Relaxed crystal structures

Fe3VO6 (Pc), relaxed in r2SCAN+U:
{"group": "Pc", "cell": {"a": 7.417, "b": 5.058, "c": 5.438, "beta": 95.68}, "sites": [["V", "2a", 0.853, 0.2503, 0.294], ["Fe", "2a", 0.645, 0.2499, 0.7093], ["Fe", "2a", 0.355, 0.7493, 0.7861], ["Fe", "2a", 0.1458, 0.7503, 0.2076], ["O", "2a", 0.7538, 0.5532, 0.4954], ["O", "2a", 0.601, 0.0999, 0.3406], ["O", "2a", 0.9036, 0.0949, 0.6438], ["O", "2a", 0.253, 0.0556, -0.0038], ["O", "2a", 0.0976, 0.5983, 0.8436], ["O", "2a", 0.4044, 0.5967, 0.1491]]}
